BaSrBi4S12 (C2/m)

BaSrBi4S12 was derived from BaBi2O6 (P-31m; itself a constructed crystal) by replacing O by S, then replacing 50% of the Ba by Sr in an ordered pattern.

Method
Structure relaxed by HSE06 in a DFT program. Also run on that structure: the hybrid HSE12. Relaxed separately: r2SCAN.

Computing times, on virtual CPUs of a shared AMD EPYC server
Method | k-points | One run
HSE06 | 5×5×5 | 2.5 min on 12 CPUs
r2SCAN | 5×5×5 | 3.6 min on 2 CPUs
r2SCAN+SOC | 5×5×5 | 3.9 min on 8 CPUs
HSE12 | 3×3×3 | 2.2 min on 4 CPUs
One run is the wall time to compute the 18-atom cell from scratch, at fixed geometry with those k-points, plus any analysis of its bands, orbitals and charges, which differs between methods. Semilocal runs correct the energies, forces and stresses of HSE12 for a coarse k-mesh, and a single run's time leaves them out.

Spin-orbit coupling is left out of the properties listed below, though the crystal holds Bi. The formation energy's elemental references include the S8 molecule. HSE12 is a refit of the screened hybrid HSE06, with more exact exchange.

Structure
The crystal is monoclinic (C2/m). Its primitive cell in extended XYZ format, in Å:
18
Lattice="6.6667 0 -0.0021 -3.3354 5.7863 6.7555 -3.3354 -5.7863 6.7555" pbc="T T T"
S 2.475 0 1.799
S -4.089 0 8.616
S 4.085 0 4.893
S -2.479 0 11.709
S 2.096 -3.606 8.589
S -1.302 2.212 8.58
S -2.1 3.606 4.92
S 1.298 -2.212 4.929
S -1.302 -2.212 8.58
S 2.096 3.606 8.589
S 1.298 2.212 4.929
S -2.1 -3.606 4.92
Sr 0 0 0
Ba -0.002 0 6.754
Bi -3.334 -1.926 10.185
Bi 3.33 -1.926 3.324
Bi 3.33 1.926 3.324
Bi -3.334 1.926 10.185

Properties
Method | Band gap (eV) | Formation energy (eV/atom) | Volume per atom (Å³) | Harmonic-mean electron mass (m_e)
HSE06 | 0.85 | −0.304 | 28.95 | n/a
r2SCAN | 0.33 | −0.423 | 29.16 | 0.620
HSE12 | 1.10 | n/a | n/a | 0.235

PBEsol in a DFT program disagrees on the band gap, giving 0.00 eV. The machine-learned potential SevenNet-0 has no result, as it relaxes the crystal to another structure.

Stability
Its HSE06 energy of mixing from BaBi2S6 and SrBi2S6 in the P-31m structure is +3 meV/atom.